Relaxed point defects in SrCaU2O8 (R-3m)

Each is one defect in a periodic cell, named by the atoms that it adds and removes. Nearby atoms may have rearranged, and its site needn't be the most stable one. Unless it was free, the lattice is the bulk crystal's, which may come from another functional.

F in place of one O atom (Ca7FO55Sr7U14, atomic moments summing to 1 μB), loosely relaxed in r2SCAN:
84
Lattice="-9.7438 3.3754 0 -1.9488 10.1261 0 -1.9488 -1.1251 -12.0576" pbc="T T T"
Sr -9.739 5.63 -12.051
Sr -11.694 8.994 -12.051
Sr -7.802 9.005 -12.052
Sr -3.899 2.25 -12.049
Sr -7.797 2.254 -12.05
Sr -5.845 5.628 -12.049
O -3.91 -0.002 -10.921
O -9.741 3.386 -10.922
O -5.845 3.377 -10.922
O -11.69 6.733 -10.926
O -3.891 6.74 -10.924
O -7.784 6.765 -10.926
O -9.761 10.134 -10.927
F -3.899 9.001 -9.615
O -3.911 2.223 -9.434
O -7.81 2.278 -9.438
O -9.72 5.622 -9.436
O -5.825 5.631 -9.436
O -11.703 8.986 -9.434
O -7.805 9.026 -9.437
U -9.665 3.425 -8.944
U -5.845 3.378 -8.937
U -11.675 6.721 -8.947
U -3.895 6.659 -8.942
U -7.778 6.784 -8.946
U -9.784 10.128 -8.949
U -5.931 10.169 -8.944
O -1.938 1.043 -8.471
O -5.788 7.928 -8.469
O -11.763 11.283 -8.47
O -5.884 1.135 -8.425
O -7.766 4.521 -8.422
O -3.893 4.461 -8.427
O -9.743 7.873 -8.437
O -1.937 3.335 -6.977
O -9.7 3.398 -6.977
O -5.845 3.375 -6.962
O -3.903 6.701 -6.973
O -7.767 6.782 -6.976
O -9.786 10.134 -6.979
O -5.887 10.156 -6.977
Ca -5.869 1.134 -6.019
Ca -1.946 1.114 -6.038
Ca -7.775 4.516 -6.018
Ca -3.893 4.477 -6.019
Ca -9.744 7.877 -6.035
Ca -5.838 7.883 -6.039
Ca -11.706 11.253 -6.039
O -3.899 2.243 -5.058
O -7.8 2.254 -5.062
O -9.737 5.629 -5.066
O -5.839 5.627 -5.058
O -11.693 8.994 -5.063
O -7.8 9.005 -5.065
O -3.899 9.001 -5.084
O -1.946 1.119 -3.621
O -7.794 4.504 -3.61
O -3.896 4.498 -3.609
O -9.744 7.875 -3.615
O -5.843 7.883 -3.622
O -11.699 11.252 -3.621
O -7.801 11.252 -3.612
U -7.795 2.25 -3.103
U -3.897 2.249 -3.099
U -9.742 5.63 -3.107
U -5.845 5.627 -3.099
U -1.95 5.624 -3.103
U -7.797 9.002 -3.104
U -3.902 9 -3.112
O -9.745 3.373 -2.612
O -5.848 3.375 -2.607
O -1.947 3.37 -2.61
O -7.792 6.756 -2.61
O -3.9 6.753 -2.611
O -9.749 10.126 -2.61
O -5.847 10.128 -2.611
O -3.898 2.252 -1.129
O -9.742 5.627 -1.135
O -5.846 5.629 -1.129
O -1.952 5.624 -1.133
O -7.797 9.004 -1.133
O -3.903 9.004 -1.139
O -9.746 12.374 -1.132
Sr -9.746 3.374 -0.048

F in place of one O atom (Ca16FO127Sr16U32, charge +1), loosely relaxed in r2SCAN:
192
Lattice="7.7951 -4.5005 -12.0576 0 9.001 -12.0576 7.7951 4.5005 12.0576" pbc="T T T"
F 7.796 4.499 -21.662
O 7.792 2.205 -19.045
O 9.784 5.646 -19.045
O 5.808 5.65 -19.045
Ca 5.852 3.38 -18.087
Ca 9.736 3.378 -18.087
Ca 7.796 6.742 -18.087
O 7.795 4.5 -17.146
O 7.795 -0.003 -15.669
O 5.849 3.377 -15.679
O 9.74 3.376 -15.678
O 7.795 6.746 -15.678
O 3.896 6.751 -15.669
O 11.694 6.751 -15.668
U 7.795 4.5 -15.168
O 7.794 2.252 -14.672
O 5.847 5.624 -14.672
O 9.742 5.624 -14.672
O 7.795 -2.249 -13.181
O 5.848 1.125 -13.186
O 9.741 1.126 -13.186
O 3.899 4.501 -13.186
O 7.794 4.5 -13.191
O 11.691 4.502 -13.186
O 1.95 7.874 -13.181
O 5.845 7.873 -13.186
O 9.743 7.873 -13.186
O 13.639 7.875 -13.181
Sr 3.899 2.25 -12.061
Sr 7.795 2.251 -12.059
Sr 5.848 5.624 -12.059
Sr 9.741 5.624 -12.059
O 7.795 -0.009 -10.911
O 5.848 3.376 -10.921
O 9.742 3.376 -10.921
O 7.795 6.748 -10.921
O 3.89 6.755 -10.911
O 11.7 6.754 -10.912
O 5.834 -1.138 -9.43
O 9.759 -1.131 -9.431
O 3.901 2.25 -9.442
O 7.795 2.243 -9.442
O 11.691 2.253 -9.442
O 1.936 5.614 -9.431
O 5.84 5.629 -9.442
O 9.75 5.628 -9.442
O 13.658 5.62 -9.43
O 3.894 9.018 -9.43
O 7.793 8.997 -9.442
O 11.689 9.017 -9.431
U 5.85 3.376 -8.95
U 9.74 3.378 -8.951
U 7.794 6.746 -8.951
U 3.884 0.017 -8.943
U 7.797 -0.004 -8.947
U 11.706 0.019 -8.944
U 1.959 3.353 -8.944
U 13.633 3.355 -8.943
U 3.894 6.751 -8.947
U 11.694 6.754 -8.947
U 5.868 10.129 -8.943
U 9.72 10.128 -8.944
O 7.799 -2.324 -8.476
O 1.885 7.908 -8.476
O 13.701 7.916 -8.476
O 5.85 1.116 -8.445
O 9.741 1.12 -8.444
O 3.895 4.504 -8.444
O 7.795 4.5 -8.447
O 11.698 4.508 -8.445
O 5.837 7.877 -8.445
O 9.748 7.875 -8.444
O 3.894 0.009 -6.983
O 7.796 -0.027 -6.995
O 11.696 0.009 -6.983
O 1.955 3.367 -6.984
O 5.846 3.373 -6.99
O 9.746 3.376 -6.99
O 13.635 3.367 -6.983
O 3.875 6.762 -6.995
O 7.793 6.752 -6.99
O 11.714 6.765 -6.995
O 5.856 10.124 -6.983
O 9.733 10.124 -6.984
Ca 1.946 1.123 -6.02
Ca 5.845 1.124 -6.024
Ca 9.746 1.125 -6.024
Ca 3.896 4.498 -6.024
Ca 7.795 4.5 -6.026
Ca 11.694 4.499 -6.024
Ca 5.846 7.877 -6.024
Ca 9.742 7.877 -6.024
O 5.847 -1.127 -5.071
O 9.743 -1.127 -5.071
O 3.897 2.249 -5.068
O 7.795 2.244 -5.074
O 11.693 2.249 -5.068
O 1.947 5.626 -5.071
O 5.842 5.627 -5.074
O 9.748 5.628 -5.074
O 13.642 5.626 -5.071
O 3.896 9 -5.071
O 7.795 9.001 -5.068
O 11.694 9 -5.071
O 1.946 1.124 -3.607
O 5.846 1.122 -3.612
O 9.743 1.122 -3.612
O 13.643 1.123 -3.607
O 3.895 4.501 -3.612
O 7.795 4.5 -3.617
O 11.694 4.501 -3.612
O 5.844 7.876 -3.612
O 9.745 7.876 -3.612
O 7.795 11.252 -3.607
U 5.846 -1.126 -3.105
U 9.743 -1.126 -3.105
U 3.898 2.25 -3.104
U 7.795 2.249 -3.107
U 11.691 2.25 -3.104
U 1.948 5.626 -3.105
U 5.845 5.626 -3.107
U 9.744 5.625 -3.107
U 13.641 5.625 -3.105
U 3.897 9 -3.105
U 7.795 8.999 -3.104
U 11.693 9 -3.105
O 3.895 -0.001 -2.608
O 7.794 -0.006 -2.612
O 11.693 -0.001 -2.608
O 1.947 3.375 -2.607
O 5.845 3.375 -2.613
O 9.744 3.375 -2.613
O 13.642 3.374 -2.608
O 3.893 6.753 -2.612
O 7.795 6.751 -2.613
O 11.697 6.753 -2.612
O 5.846 10.127 -2.608
O 9.744 10.127 -2.607
O 3.897 2.25 -1.127
O 7.794 2.247 -1.133
O 11.692 2.25 -1.127
O 5.844 5.627 -1.133
O 9.746 5.626 -1.133
O 7.794 9 -1.127
Sr 3.901 0.001 -0.005
Sr 7.794 -0.002 -0.003
Sr 11.687 0.001 -0.005
Sr 1.952 3.379 -0.005
Sr 5.849 3.377 -0.001
Sr 9.741 3.376 -0.002
Sr 13.638 3.377 -0.005
Sr 7.795 6.747 -0.001
Sr 3.896 6.752 -0.003
Sr 5.845 10.122 -0.005
Sr 9.745 10.12 -0.005
O 5.848 1.125 1.142
O 9.739 1.125 1.141
O 3.9 4.504 1.141
O 7.795 4.5 1.131
O 11.692 4.501 1.142
O 5.845 7.874 1.142
O 9.746 7.871 1.141
O 1.957 1.131 1.153
O 13.632 1.128 1.153
O 7.797 11.24 1.153
O 5.854 3.38 2.612
O 9.736 3.379 2.612
O 7.795 6.741 2.612
U 2.028 1.171 3.119
U 13.561 1.17 3.12
U 7.795 4.5 3.103
U 7.796 11.158 3.119
O 7.795 2.248 3.618
O 3.923 2.265 3.629
O 11.667 2.264 3.629
O 5.844 5.627 3.618
O 9.746 5.626 3.618
O 7.795 8.971 3.629
O 7.795 4.5 5.066
Ca 3.916 2.26 6.048
Ca 7.795 2.253 6.037
Ca 11.674 2.26 6.048
Ca 5.848 5.624 6.037
Ca 7.795 8.979 6.049
O 5.85 3.377 6.989
O 9.74 3.377 6.989
O 7.795 6.745 6.989
U 5.842 3.373 8.954
U 9.747 3.373 8.954
U 7.795 6.754 8.954
O 7.795 4.5 9.454
Sr 7.795 4.5 12.004

F in place of one O atom (Ca7FO55Sr7U14, charge +1), loosely relaxed in HSE06:
84
Lattice="-9.7438 3.3754 0 -1.9488 10.1261 0 -1.9488 -1.1251 -12.0576" pbc="T T T"
O -3.916 0.001 -10.879
O -9.736 3.39 -10.88
O -5.846 3.375 -10.879
O -11.69 6.73 -10.882
O -3.889 6.734 -10.881
O -7.78 6.766 -10.882
O -9.764 10.134 -10.881
F -3.897 8.999 -9.611
O -3.91 2.225 -9.423
O -7.811 2.276 -9.425
O -9.722 5.625 -9.425
O -5.818 5.629 -9.425
O -11.706 8.982 -9.423
O -7.809 9.022 -9.425
U -3.991 0.049 -8.939
U -9.654 3.431 -8.941
U -5.848 3.377 -8.936
U -3.895 6.645 -8.942
U -11.674 6.717 -8.946
U -7.776 6.785 -8.946
U -9.784 10.128 -8.945
O -1.938 1.046 -8.487
O -5.787 7.926 -8.487
O -11.764 11.28 -8.485
O -5.888 1.138 -8.436
O -7.763 4.531 -8.435
O -3.89 4.459 -8.436
O -9.745 7.875 -8.449
O -1.934 3.33 -7.023
O -9.697 3.399 -7.018
O -5.847 3.376 -7.005
O -3.904 6.698 -7.02
O -7.765 6.788 -7.023
O -9.79 10.136 -7.022
O -5.891 10.159 -7.017
Ca -1.945 1.111 -6.017
Ca -7.776 4.517 -5.998
Ca -3.894 4.476 -5.997
Ca -9.745 7.877 -6.015
Ca -5.838 7.887 -6.017
Ca -11.706 11.254 -6.018
Ca -7.818 11.261 -5.998
O -3.899 9 -5.066
O -3.899 2.244 -5.039
O -7.802 2.253 -5.043
O -9.738 5.63 -5.049
O -5.84 5.629 -5.041
O -11.695 8.994 -5.046
O -7.8 9.005 -5.046
O -1.945 1.12 -3.611
O -7.795 4.505 -3.6
O -3.896 4.498 -3.598
O -9.744 7.876 -3.607
O -5.843 7.883 -3.612
O -11.699 11.253 -3.61
O -7.801 11.252 -3.601
U -7.795 2.25 -3.104
U -3.897 2.248 -3.1
U -9.742 5.631 -3.108
U -5.844 5.627 -3.102
U -1.95 5.624 -3.105
U -7.797 9.003 -3.105
U -3.902 9 -3.114
O -9.744 3.373 -2.618
O -5.848 3.375 -2.613
O -1.946 3.37 -2.615
O -7.792 6.757 -2.615
O -3.9 6.753 -2.615
O -9.749 10.125 -2.615
O -5.847 10.128 -2.617
O -9.741 5.629 -1.152
O -1.951 5.624 -1.15
O -3.902 9.003 -1.155
O -3.899 2.25 -1.146
O -5.845 5.628 -1.148
O -7.795 9.005 -1.15
O -9.744 12.373 -1.149
Sr -9.745 3.376 -0.079
Sr -5.846 3.38 -0.013
Sr -1.952 3.375 -0.014
Sr -3.896 6.75 -0.014
Sr -7.788 6.756 -0.016
Sr -9.744 10.117 -0.017
Sr -5.854 10.13 -0.016

F in place of one O atom (Ca7FO55Sr7U14, atomic moments summing to 1 μB), loosely relaxed in HSE06:
84
Lattice="-9.7438 3.3754 0 -1.9488 10.1261 0 -1.9488 -1.1251 -12.0576" pbc="T T T"
Sr -7.815 2.262 -12.05
Sr -9.737 5.61 -12.051
O -9.74 3.388 -10.973
O -3.918 0.008 -10.887
O -5.86 3.386 -10.895
O -11.7 6.716 -10.9
O -3.869 6.738 -10.901
O -7.773 6.765 -10.889
O -9.763 10.123 -10.887
F -3.928 8.981 -9.605
O -5.785 5.643 -9.452
O -7.767 2.239 -9.412
O -3.939 2.239 -9.445
O -9.726 5.692 -9.413
O -11.705 8.947 -9.449
O -7.806 9.024 -9.433
U -9.682 3.417 -8.953
U -3.892 6.639 -8.952
U -11.676 6.719 -8.956
U -3.991 0.055 -8.938
U -5.853 3.378 -8.943
U -7.774 6.786 -8.945
U -9.778 10.122 -8.942
O -1.997 1.072 -8.495
O -7.711 4.566 -8.45
O -5.802 7.924 -8.466
O -11.78 11.21 -8.493
O -5.869 1.122 -8.407
O -3.889 4.454 -8.424
O -9.74 7.911 -8.418
O -1.929 3.334 -7.021
O -5.849 3.37 -7
O -3.914 6.69 -7.012
O -7.777 6.787 -7.01
O -9.789 10.155 -7.008
O -5.885 10.153 -7.001
O -9.707 3.389 -6.945
Ca -1.92 1.097 -6.036
Ca -7.807 4.499 -6.023
Ca -3.898 4.475 -6.007
Ca -9.747 7.888 -6.019
Ca -5.842 7.88 -6.027
Ca -11.713 11.284 -6.037
Ca -7.81 11.257 -5.999
O -3.915 8.991 -5.051
O -7.784 2.244 -5.031
O -3.896 2.245 -5.036
O -9.741 5.647 -5.039
O -5.85 5.625 -5.04
O -11.697 8.997 -5.046
O -7.802 9.003 -5.041
O -1.946 1.118 -3.61
O -7.799 4.505 -3.6
O -3.898 4.5 -3.603
O -9.748 7.88 -3.603
O -5.849 7.88 -3.606
O -7.793 11.247 -3.595
O -11.698 11.253 -3.611
U -7.793 2.247 -3.102
U -3.897 2.248 -3.099
U -9.747 5.633 -3.108
U -5.848 5.626 -3.105
U -1.952 5.628 -3.107
U -7.796 8.999 -3.1
U -3.901 8.999 -3.107
O -9.744 3.374 -2.614
O -5.848 3.375 -2.615
O -1.955 3.374 -2.618
O -7.796 6.756 -2.613
O -3.897 6.755 -2.618
O -9.748 10.12 -2.615
O -5.845 10.125 -2.61
O -9.756 5.636 -1.161
O -5.835 5.634 -1.159
O -1.952 5.624 -1.154
O -3.898 9.005 -1.152
O -9.742 12.36 -1.156
O -3.903 2.249 -1.148
O -7.792 9.001 -1.148
Sr -9.726 3.389 -0.06
Sr -1.964 3.376 -0.005
Sr -3.887 6.758 -0.005
Sr -9.743 10.109 -0.008
Sr -5.849 10.13 -0.004

Y in place of one Sr atom (Ca16O128Sr15U32Y, charge +1), relaxed in r2SCAN:
192
Lattice="7.7951 -4.5005 -12.0576 0 9.001 -12.0576 7.7951 4.5005 12.0576" pbc="T T T"
O 7.796 4.501 -21.59
U 7.795 2.261 -21.037
U 5.856 5.621 -21.037
U 9.735 5.621 -21.037
O 7.795 2.252 -19.068
O 5.848 5.625 -19.068
O 9.742 5.625 -19.068
Ca 5.852 3.379 -18.088
Ca 9.738 3.378 -18.088
Ca 7.795 6.744 -18.087
O 7.795 4.5 -17.132
O 7.795 -0.014 -15.657
O 5.847 3.376 -15.671
O 9.742 3.376 -15.671
O 7.795 6.749 -15.671
O 3.886 6.757 -15.658
O 11.704 6.757 -15.657
U 7.795 4.5 -15.167
O 7.795 2.248 -14.671
O 5.844 5.627 -14.671
O 9.746 5.627 -14.671
O 5.847 1.123 -13.19
O 9.742 1.123 -13.19
O 3.896 4.503 -13.19
O 7.795 4.501 -13.193
O 11.694 4.503 -13.19
O 5.844 7.876 -13.19
O 9.746 7.876 -13.19
O 7.795 -2.371 -13.107
O 1.844 7.936 -13.108
O 13.746 7.937 -13.108
Y 7.795 -4.5 -12.054
Sr 5.851 -1.132 -12.058
Sr 3.898 2.25 -12.058
Sr 7.795 2.253 -12.057
Sr 1.944 5.633 -12.058
Sr 5.849 5.624 -12.057
Sr 9.741 5.624 -12.058
O 7.796 0.002 -10.93
O 5.846 3.376 -10.922
O 9.744 3.375 -10.922
O 3.899 6.75 -10.93
O 7.796 6.751 -10.922
O 11.691 6.75 -10.93
O 5.852 -1.157 -9.472
O 9.738 -1.157 -9.472
O 1.924 5.647 -9.473
O 13.667 5.647 -9.473
O 3.868 9.012 -9.472
O 11.724 9.012 -9.472
O 3.896 2.249 -9.443
O 7.795 2.245 -9.442
O 11.695 2.249 -9.443
O 5.842 5.629 -9.442
O 9.749 5.628 -9.442
O 7.795 9.003 -9.444
U 3.895 -0.004 -8.954
U 7.795 -0.007 -8.961
U 11.696 -0.003 -8.954
U 1.944 3.375 -8.954
U 5.844 3.374 -8.952
U 9.747 3.374 -8.952
U 13.646 3.375 -8.954
U 3.891 6.755 -8.961
U 7.795 6.754 -8.952
U 11.699 6.755 -8.961
U 5.845 10.131 -8.954
U 9.746 10.131 -8.954
O 7.795 -2.281 -8.459
O 5.846 1.108 -8.453
O 9.745 1.108 -8.453
O 3.882 4.509 -8.453
O 11.708 4.509 -8.453
O 1.922 7.891 -8.459
O 5.831 7.886 -8.453
O 9.759 7.886 -8.453
O 13.668 7.892 -8.459
O 7.795 4.501 -8.444
O 3.894 -0.007 -6.991
O 7.795 -0.016 -6.999
O 11.697 -0.006 -6.991
O 1.941 3.375 -6.991
O 5.838 3.371 -6.989
O 9.752 3.371 -6.989
O 13.65 3.376 -6.991
O 3.883 6.759 -6.999
O 7.795 6.761 -6.989
O 11.707 6.76 -7
O 5.842 10.134 -6.991
O 9.747 10.134 -6.991
Ca 3.898 -2.25 -6.029
Ca 5.842 1.118 -6.029
Ca 9.748 1.118 -6.029
Ca 0 4.5 -6.029
Ca 3.889 4.5 -6.029
Ca 7.795 4.5 -6.029
Ca 11.701 4.501 -6.029
Ca 5.842 7.883 -6.029
Ca 9.748 7.884 -6.029
O 5.843 -1.133 -5.067
O 9.748 -1.132 -5.067
O 3.884 2.242 -5.058
O 7.795 2.24 -5.068
O 11.707 2.242 -5.058
O 1.941 5.625 -5.066
O 5.838 5.63 -5.068
O 9.752 5.63 -5.068
O 13.649 5.626 -5.067
O 3.893 9.007 -5.067
O 7.795 9.017 -5.058
O 11.697 9.008 -5.067
O 1.923 1.109 -3.599
O 5.832 1.116 -3.605
O 9.759 1.116 -3.605
O 13.667 1.111 -3.599
O 3.882 4.492 -3.605
O 7.795 4.5 -3.613
O 11.708 4.492 -3.605
O 5.845 7.893 -3.605
O 9.744 7.893 -3.605
O 7.795 11.281 -3.599
U 5.844 -1.13 -3.103
U 9.746 -1.13 -3.103
U 3.891 2.246 -3.096
U 7.795 2.247 -3.106
U 11.699 2.247 -3.096
U 1.944 5.626 -3.103
U 5.844 5.627 -3.106
U 9.746 5.627 -3.106
U 13.646 5.626 -3.103
U 3.895 9.005 -3.103
U 7.795 9.008 -3.096
U 11.695 9.005 -3.103
O 3.866 -0.011 -2.585
O 7.795 -0.002 -2.614
O 11.723 -0.011 -2.585
O 1.923 3.355 -2.585
O 5.841 3.373 -2.616
O 9.748 3.373 -2.616
O 13.666 3.354 -2.585
O 3.895 6.752 -2.614
O 7.795 6.756 -2.616
O 11.694 6.752 -2.614
O 5.852 10.158 -2.585
O 9.738 10.158 -2.585
O 3.899 2.251 -1.128
O 7.795 2.25 -1.135
O 11.691 2.252 -1.128
O 5.846 5.626 -1.135
O 9.744 5.626 -1.135
O 7.794 8.999 -1.128
Sr 3.889 -0.001 0
Sr 7.795 0 0
Sr 11.701 0.001 0
Sr 1.945 3.367 0
Sr 5.849 3.377 0
Sr 9.741 3.377 0
Sr 7.795 6.748 0
Sr 3.898 6.751 0
Sr 5.85 10.134 -0.001
O 1.846 1.065 1.05
O 5.844 1.125 1.132
O 9.747 1.125 1.132
O 13.744 1.066 1.05
O 3.896 4.498 1.132
O 7.795 4.5 1.136
O 11.694 4.498 1.132
O 5.848 7.879 1.132
O 9.743 7.878 1.132
O 7.795 11.37 1.05
O 5.844 3.374 2.613
O 9.747 3.374 2.613
O 7.795 6.753 2.613
U 7.795 4.501 3.109
O 3.886 2.244 3.6
O 11.704 2.244 3.6
O 7.795 2.252 3.613
O 5.848 5.626 3.613
O 9.743 5.625 3.613
O 7.796 9.015 3.6
O 7.795 4.501 5.074
Ca 3.898 2.25 6.029
Ca 7.795 2.257 6.03
Ca 5.852 5.623 6.03
Ca 9.738 5.622 6.03
O 5.848 3.376 7.011
O 9.743 3.376 7.011
O 7.795 6.749 7.011
U 5.856 3.381 8.979
U 9.734 3.381 8.979
U 7.795 6.739 8.979
O 7.795 4.501 9.526

Y in place of one Sr atom (Ca7O56Sr6U14Y, charge +1), loosely relaxed in HSE06:
84
Lattice="-9.7438 3.3754 0 -1.9488 10.1261 0 -1.9488 -1.1251 -12.0576" pbc="T T T"
Sr -7.783 8.995 -12.056
Y -3.899 9.001 -12.053
O -3.795 -0.063 -10.984
O -9.853 3.319 -10.988
O -3.895 6.873 -10.985
O -5.848 3.374 -10.902
O -7.799 6.743 -10.905
O -11.7 6.758 -10.905
O -9.737 10.128 -10.906
O -3.894 2.21 -9.466
O -7.834 2.267 -9.467
O -9.756 5.594 -9.466
O -5.815 5.648 -9.467
O -11.718 9.025 -9.464
O -7.763 9.011 -9.464
O -3.897 9.003 -9.532
U -9.757 3.373 -8.982
U -5.848 3.375 -8.962
U -11.698 6.746 -8.966
U -7.788 6.752 -8.967
U -3.895 6.764 -8.979
U -9.749 10.134 -8.967
U -5.839 10.117 -8.977
O -5.865 1.131 -8.479
O -1.951 1.09 -8.462
O -7.784 4.512 -8.481
O -3.895 4.485 -8.477
O -9.744 7.876 -8.487
O -5.815 7.89 -8.463
O -11.724 11.271 -8.463
O -9.737 3.383 -7.034
O -5.848 3.377 -7.026
O -1.947 3.366 -7.032
O -3.898 6.74 -7.034
O -7.788 6.759 -7.034
O -9.757 10.13 -7.034
O -5.856 10.131 -7.035
Ca -5.848 1.126 -6.028
Ca -1.944 1.114 -6.028
Ca -7.805 4.497 -6.033
Ca -3.898 4.502 -6.029
Ca -9.746 7.876 -6.027
Ca -5.839 7.879 -6.022
Ca -11.7 11.263 -6.029
O -7.788 2.245 -5.022
O -3.887 2.247 -5.024
O -9.747 5.638 -5.021
O -5.855 5.618 -5.024
O -11.697 9.012 -5.024
O -7.796 9.001 -5.032
O -3.907 8.995 -5.021
O -1.923 1.107 -3.593
O -7.827 4.487 -3.595
O -3.899 4.501 -3.569
O -9.749 7.895 -3.578
O -5.86 7.865 -3.575
O -7.778 11.247 -3.578
O -11.694 11.286 -3.593
U -3.895 2.244 -3.091
U -7.807 2.261 -3.079
U -9.749 5.612 -3.077
U -5.855 5.626 -3.091
U -1.946 5.632 -3.091
U -7.796 9.002 -3.096
U -3.885 9.005 -3.074
O -5.881 3.367 -2.591
O -1.925 3.352 -2.592
O -7.831 6.728 -2.589
O -3.889 6.783 -2.59
O -5.81 10.109 -2.588
O -9.749 10.169 -2.59
O -9.747 3.376 -2.531
O -3.907 2.249 -1.152
O -5.846 5.634 -1.152
O -1.944 5.62 -1.152
O -7.797 9.003 -1.156
O -9.749 5.502 -1.07
O -3.79 9.06 -1.069
O -9.852 12.443 -1.072
Sr -5.861 3.382 0
Sr -1.949 3.362 0
Sr -7.808 6.744 0.001
Sr -3.887 6.759 0.001
Sr -9.747 10.142 0.001

Y in place of one Sr atom (Ca7O56Sr6U14Y, atomic moments summing to 1 μB), loosely relaxed in HSE06:
84
Lattice="-9.7438 3.3754 0 -1.9488 10.1261 0 -1.9488 -1.1251 -12.0576" pbc="T T T"
O -3.797 -0.05 -10.971
O -9.854 3.317 -10.983
O -3.877 6.865 -10.973
O -5.85 3.377 -10.907
O -7.807 6.738 -10.9
O -11.702 6.758 -10.901
O -9.732 10.128 -10.904
O -3.899 2.213 -9.467
O -7.836 2.271 -9.473
O -9.757 5.593 -9.463
O -5.81 5.649 -9.471
O -11.71 9.022 -9.46
O -7.765 9.008 -9.462
O -3.899 9.002 -9.512
U -9.762 3.371 -8.988
U -5.848 3.378 -8.967
U -11.698 6.741 -8.963
U -7.784 6.753 -8.965
U -3.892 6.765 -8.983
U -9.75 10.134 -8.966
U -5.838 10.116 -8.982
O -5.876 1.135 -8.485
O -1.953 1.095 -8.46
O -7.777 4.518 -8.487
O -3.892 4.475 -8.482
O -9.744 7.873 -8.483
O -5.819 7.889 -8.462
O -11.719 11.27 -8.463
O -9.722 3.392 -7.048
O -5.847 3.377 -7.031
O -1.945 3.365 -7.03
O -3.895 6.721 -7.046
O -7.786 6.761 -7.034
O -9.761 10.128 -7.035
O -5.875 10.141 -7.048
Ca -5.858 1.129 -6.025
Ca -1.937 1.088 -6.013
Ca -7.801 4.503 -6.03
Ca -3.897 4.493 -6.025
Ca -9.746 7.873 -6.016
Ca -5.821 7.891 -6.009
Ca -11.721 11.278 -6.015
O -3.912 8.994 -5.102
O -3.887 2.23 -5.037
O -7.794 2.255 -5.037
O -9.739 5.641 -5.029
O -5.839 5.615 -5.041
O -11.705 9.012 -5.028
O -7.804 9.01 -5.039
O -1.906 1.157 -3.586
O -7.804 4.496 -3.625
O -3.9 4.468 -3.592
O -5.932 7.821 -3.575
O -9.753 7.903 -3.59
O -11.645 11.272 -3.586
O -7.797 11.262 -3.602
U -3.897 2.244 -3.097
U -7.799 2.262 -3.082
U -9.747 5.619 -3.069
U -5.863 5.618 -3.099
U -1.947 5.628 -3.086
U -7.806 9.003 -3.093
U -3.885 9.003 -3.08
O -5.886 3.364 -2.585
O -1.922 3.373 -2.573
O -7.872 6.709 -2.564
O -3.897 6.722 -2.609
O -5.862 10.13 -2.605
O -9.732 10.161 -2.571
O -9.682 3.414 -2.509
O -3.906 2.251 -1.15
O -5.856 5.635 -1.15
O -1.941 5.632 -1.141
O -7.79 8.992 -1.144
O -9.841 12.43 -1.059
O -9.769 5.508 -1.045
O -3.764 9.071 -0.984
Y -1.969 10.116 -0.064
Sr -5.867 3.382 -0.007
Sr -1.949 3.365 -0.003
Sr -7.82 6.734 -0.001
Sr -3.886 6.78 -0.012
Sr -9.739 10.142 -0.001
Sr -5.813 10.114 -0.01
